Relaxed crystal structures

BiCuP2Se6 (P-31c), relaxed in HSE06+D3:
{"group": "P-31c", "cell": {"a": 6.462, "c": 12.837}, "sites": [["Bi", "2c", "1/3", "2/3", 0.25], ["Cu", "2a", 0, 0, 0.25], ["P", "4f", "1/3", "2/3", 0.6631], ["Se", "12i", 0.0278, 0.3272, 0.6153]]}

Bi5Cu6Au(P2Se6)6 (C2), relaxed in r2SCAN+D4:
{"group": "C2", "cell": {"a": 19.818, "b": 11.178, "c": 13.512, "beta": 89.85}, "sites": [["Au", "2a", 0, 0.0145, 0], ["Bi", "4c", 0.3358, 0.0012, 0.0149], ["Cu", "2a", 0, 0.6568, 0], ["Cu", "4c", 0.2966, 0.6379, 0.0144], ["P", "4c", 0.9992, 0.3308, 0.0829], ["P", "4c", 0.3275, 0.3445, 0.0858], ["P", "4c", 0.6585, 0.3428, 0.0804], ["Se", "4c", 0.0476, 0.8389, 0.1057], ["Se", "4c", 0.3956, 0.8215, 0.1374], ["Se", "4c", 0.7179, 0.8071, 0.1061], ["Se", "4c", 0.0541, 0.1675, 0.1208], ["Se", "4c", 0.3885, 0.1967, 0.1421], ["Se", "4c", 0.7079, 0.1829, 0.1394], ["Se", "4c", 0.8625, 0.0194, 0.1322], ["Se", "4c", 0.2083, 0.0046, 0.1359], ["Se", "4c", 0.5482, 0.0026, 0.1225], ["Bi", "2b", 0, 0.3295, 0.5], ["Bi", "4c", 0.3367, 0.3403, 0.5026], ["Cu", "2b", 0, 0.6014, 0.5], ["Cu", "4c", 0.313, 0.648, 0.4528], ["P", "4c", -0.004, -0.0032, 0.4165], ["P", "4c", 0.3301, -0.0013, 0.4219], ["P", "4c", 0.6608, -0.0059, 0.4105], ["Se", "4c", 0.9336, 0.5163, 0.3647], ["Se", "4c", 0.2631, 0.4997, 0.3477], ["Se", "4c", 0.5978, 0.5103, 0.3587], ["Se", "4c", 0.9306, 0.1527, 0.3812], ["Se", "4c", 0.2613, 0.1511, 0.3934], ["Se", "4c", 0.5981, 0.1553, 0.3798], ["Se", "4c", 0.1149, 0.3277, 0.3637], ["Se", "4c", 0.4489, 0.3303, 0.3694], ["Se", "4c", 0.7843, 0.3337, 0.3639]]}

BiCuP2Se6 (C2/c), relaxed in HSE06+D3:
{"group": "C2/c", "cell": {"a": 6.45, "b": 11.272, "c": 12.854, "beta": 89.27}, "sites": [["Bi", "4e", 0, 0.3363, 0.25], ["Cu", "4e", 0, 0.0425, 0.25], ["P", "8f", 0.0023, 0.6693, 0.3368], ["Se", "8f", 0.1801, 0.1544, 0.3898], ["Se", "8f", 0.1889, 0.515, 0.3803], ["Se", "8f", 0.6345, 0.3371, 0.3851]]}

Bi7Cu8Au(P2Se6)8 (C2), relaxed in HSE06+D3:
{"group": "C2", "cell": {"a": 12.964, "b": 22.232, "c": 12.902, "beta": 90.12}, "sites": [["Au", "2a", 0, 0.0069, 0], ["Bi", "2a", 0, 0.5001, 0], ["Bi", "4c", 0.246, 0.2525, 1.0024], ["Cu", "2a", 0, 0.827, 0], ["Cu", "2a", 0, 0.3262, 0], ["Cu", "4c", 0.7395, 0.0685, 0.0472], ["P", "4c", 0.9932, 0.1614, 0.0853], ["P", "4c", 0.2405, 0.9252, 0.0739], ["P", "4c", 0.7467, 0.9169, 0.0982], ["P", "4c", -0.0029, 0.671, 0.0861], ["Se", "4c", 0.0739, 0.9233, 0.1112], ["Se", "4c", 0.0791, 0.0801, 0.1265], ["Se", "4c", 0.8153, -0.0038, 0.163], ["Se", "4c", 0.8308, 0.1563, 0.1292], ["Se", "4c", 0.0611, 0.2464, 0.1357], ["Se", "4c", 0.3084, 0.012, 0.116], ["Se", "4c", 0.3196, 0.8493, 0.1431], ["Se", "4c", 0.5802, 0.9028, 0.1276], ["Se", "4c", 0.8384, 0.8386, 0.1407], ["Se", "4c", 0.0795, 0.5922, 0.1444], ["Se", "4c", 0.8372, 0.6634, 0.1326], ["Se", "4c", 0.0737, 0.7552, 0.1326], ["Bi", "2b", 0, 0.1679, 0.5], ["Bi", "2b", 0, 0.6662, 0.5], ["Bi", "4c", 0.2543, 0.4157, 0.4929], ["Cu", "2b", 0, 0.3422, 0.5], ["Cu", "2b", 0, 0.8083, 0.5], ["Cu", "4c", 0.2455, 0.5628, 0.4797], ["P", "4c", 1, 0.9997, 0.4136], ["P", "4c", 0.9942, 0.4987, 0.4141], ["P", "4c", 0.2458, 0.248, 0.4127], ["P", "4c", 0.7473, 0.2486, 0.4137], ["Se", "4c", 0.9038, 0.2571, 0.358], ["Se", "4c", 0.9053, 0.7562, 0.3592], ["Se", "4c", 0.1502, 0.5029, 0.3501], ["Se", "4c", 0.6611, 0.5084, 0.3671], ["Se", "4c", 0.9061, 0.0777, 0.3687], ["Se", "4c", 0.8961, 0.5756, 0.3756], ["Se", "4c", 0.1487, 0.3249, 0.3705], ["Se", "4c", 0.6501, 0.3266, 0.3748], ["Se", "4c", 0.1808, 0.1624, 0.3662], ["Se", "4c", 0.1783, 0.6641, 0.364], ["Se", "4c", 0.4376, 0.4139, 0.3647], ["Se", "4c", 0.9227, 0.4144, 0.3667]]}

Bi7Cu8Au(P2Se6)8 (C2), relaxed in HSE06+D3:
{"group": "C2", "cell": {"a": 12.975, "b": 22.194, "c": 14.456, "beta": 116.94}, "sites": [["Au", "2a", 0, 0.006, 0], ["Bi", "2a", 0, 0.4982, 0], ["Bi", "4c", 0.2477, 0.251, 1.0027], ["Cu", "2a", 0, 0.8249, 0], ["Cu", "2a", 0, 0.3264, 0], ["Cu", "4c", 0.7698, 0.0658, 0.0539], ["P", "4c", 0.0356, 0.1607, 0.0854], ["P", "4c", 0.276, 0.9248, 0.0727], ["P", "4c", 0.799, 0.9148, 0.0995], ["P", "4c", 0.0411, 0.6693, 0.0862], ["Se", "4c", 0.1296, 0.9227, 0.1117], ["Se", "4c", 0.1423, 0.0794, 0.1264], ["Se", "4c", 0.9021, -0.0072, 0.1688], ["Se", "4c", 0.8953, 0.155, 0.1295], ["Se", "4c", 0.1279, 0.246, 0.1359], ["Se", "4c", 0.3622, 0.0128, 0.1111], ["Se", "4c", 0.3907, 0.8493, 0.1437], ["Se", "4c", 0.6472, 0.9011, 0.129], ["Se", "4c", 0.912, 0.8364, 0.1395], ["Se", "4c", 0.1514, 0.5896, 0.1446], ["Se", "4c", 0.906, 0.6633, 0.1348], ["Se", "4c", 0.1423, 0.7531, 0.133], ["Bi", "2b", 0, 0.4141, 0.5], ["Bi", "2b", 0, 0.9167, 0.5], ["Bi", "4c", 0.2483, 0.169, 0.4943], ["Cu", "2b", 0, 0.5584, 0.5], ["Cu", "2b", 0, 0.0718, 0.5], ["Cu", "4c", 0.2128, 0.3364, 0.4606], ["P", "4c", 0.2075, 0.9978, 0.4129], ["P", "4c", 0.2008, 0.5031, 0.4148], ["P", "4c", 0.4561, 0.2499, 0.4133], ["P", "4c", 0.9507, 0.2477, 0.4131], ["Se", "4c", 0.0762, 0.2565, 0.3516], ["Se", "4c", 0.0937, 0.7596, 0.3683], ["Se", "4c", 0.3317, 0.5075, 0.3603], ["Se", "4c", 0.8388, 0.5039, 0.3579], ["Se", "4c", 0.0887, 0.0743, 0.3674], ["Se", "4c", 0.0861, 0.5816, 0.3761], ["Se", "4c", 0.3402, 0.3286, 0.3665], ["Se", "4c", 0.8313, 0.3237, 0.3759], ["Se", "4c", 0.3628, 0.1655, 0.363], ["Se", "4c", 0.3626, 0.6615, 0.3684], ["Se", "4c", 0.6268, 0.4094, 0.3774], ["Se", "4c", 0.0955, 0.4223, 0.3527]]}

Bi7Cu8Ga(P2Se6)8 (C2), relaxed in HSE06+D3:
{"group": "C2", "cell": {"a": 12.845, "b": 22.39, "c": 14.331, "beta": 116.12}, "sites": [["Ga", "2a", 0, 0.0014, 0], ["Bi", "2a", 0, 0.4982, 0], ["Bi", "4c", 0.2523, 0.2503, 0.9986], ["Cu", "2a", 0, 0.8558, 0], ["Cu", "2a", 0, 0.3185, 0], ["Cu", "4c", 0.7547, 0.0848, -0.0046], ["P", "4c", 0.0408, 0.1646, 0.0864], ["P", "4c", 0.2885, 0.9207, 0.0881], ["P", "4c", 0.8004, 0.9176, 0.084], ["P", "4c", 0.0437, 0.6653, 0.0865], ["Se", "4c", 0.1454, 0.925, 0.1321], ["Se", "4c", 0.1447, 0.0826, 0.1264], ["Se", "4c", 0.9027, 0.0004, 0.1269], ["Se", "4c", 0.9024, 0.1578, 0.1345], ["Se", "4c", 0.1358, 0.2491, 0.1371], ["Se", "4c", 0.3845, 0.0041, 0.1333], ["Se", "4c", 0.4018, 0.8425, 0.1364], ["Se", "4c", 0.665, 0.9088, 0.1354], ["Se", "4c", 0.9148, 0.8394, 0.127], ["Se", "4c", 0.1601, 0.5884, 0.1321], ["Se", "4c", 0.9049, 0.6583, 0.1351], ["Se", "4c", 0.1366, 0.7492, 0.1365], ["Bi", "2b", 0, 0.4171, 0.5], ["Bi", "2b", 0, 0.9146, 0.5], ["Bi", "4c", 0.2486, 0.1656, 0.5024], ["Cu", "2b", 0, 0.581, 0.5], ["Cu", "2b", 0, 0.0584, 0.5], ["Cu", "4c", 0.2504, 0.313, 0.5016], ["P", "4c", 0.2071, 0.9997, 0.4178], ["P", "4c", 0.2043, 0.4993, 0.4084], ["P", "4c", 0.4545, 0.2484, 0.4129], ["P", "4c", 0.9545, 0.2503, 0.413], ["Se", "4c", 0.0893, 0.2574, 0.3602], ["Se", "4c", 0.0882, 0.757, 0.3589], ["Se", "4c", 0.341, 0.5053, 0.3569], ["Se", "4c", 0.844, 0.5101, 0.3681], ["Se", "4c", 0.0885, 0.0763, 0.3733], ["Se", "4c", 0.0904, 0.5773, 0.364], ["Se", "4c", 0.3373, 0.3253, 0.3694], ["Se", "4c", 0.8368, 0.3272, 0.3692], ["Se", "4c", 0.3633, 0.1639, 0.3641], ["Se", "4c", 0.3657, 0.6654, 0.3648], ["Se", "4c", 0.6181, 0.4151, 0.3677], ["Se", "4c", 0.1117, 0.4156, 0.361]]}

Bi7Cu8P16TeSe48 (C2), relaxed in r2SCAN+D4:
{"group": "C2", "cell": {"a": 13.066, "b": 22.87, "c": 15.032, "beta": 116.23}, "sites": [["Te", "2a", 0, 0.0078, 0], ["Bi", "2a", 0, 0.5011, 0], ["Bi", "4c", 0.248, 0.2524, 0.0052], ["Cu", "2a", 0, 0.8281, 0], ["Cu", "2a", 0, 0.3265, 0], ["Cu", "4c", 0.7662, 0.0648, 0.0528], ["P", "4c", 0.0339, 0.1658, 0.0836], ["P", "4c", 0.2786, 0.9235, 0.071], ["P", "4c", 0.7944, 0.9158, 0.0968], ["P", "4c", 0.041, 0.6718, 0.0835], ["Se", "4c", 0.1367, 0.915, 0.1126], ["Se", "4c", 0.15, 0.0923, 0.1374], ["Se", "4c", 0.8926, -0.0059, 0.1629], ["Se", "4c", 0.8868, 0.1551, 0.1178], ["Se", "4c", 0.1206, 0.251, 0.1308], ["Se", "4c", 0.3565, 0.012, 0.1057], ["Se", "4c", 0.3954, 0.8505, 0.1331], ["Se", "4c", 0.6405, 0.904, 0.1224], ["Se", "4c", 0.9072, 0.8397, 0.1375], ["Se", "4c", 0.1501, 0.5934, 0.1381], ["Se", "4c", 0.9059, 0.6658, 0.1306], ["Se", "4c", 0.1373, 0.7551, 0.1246], ["Bi", "2b", 0, 0.4152, 0.5], ["Bi", "2b", 0, 0.9157, 0.5], ["Bi", "4c", 0.248, 0.1654, 0.4966], ["Cu", "2b", 0, 0.5488, 0.5], ["Cu", "2b", 0, 0.047, 0.5], ["Cu", "4c", 0.247, 0.2989, 0.4937], ["P", "4c", 0.2044, 0.998, 0.4166], ["P", "4c", 0.1996, 0.5001, 0.4161], ["P", "4c", 0.4534, 0.2496, 0.4159], ["P", "4c", 0.9512, 0.2488, 0.4162], ["Se", "4c", 0.0796, 0.2559, 0.3588], ["Se", "4c", 0.0884, 0.7566, 0.3665], ["Se", "4c", 0.3306, 0.5061, 0.3616], ["Se", "4c", 0.8345, 0.5056, 0.3615], ["Se", "4c", 0.0864, 0.0739, 0.3804], ["Se", "4c", 0.0866, 0.5777, 0.3832], ["Se", "4c", 0.338, 0.3264, 0.3786], ["Se", "4c", 0.8364, 0.3255, 0.3828], ["Se", "4c", 0.3617, 0.168, 0.3655], ["Se", "4c", 0.3602, 0.6667, 0.3686], ["Se", "4c", 0.6194, 0.4141, 0.374], ["Se", "4c", 0.1038, 0.4199, 0.3621]]}
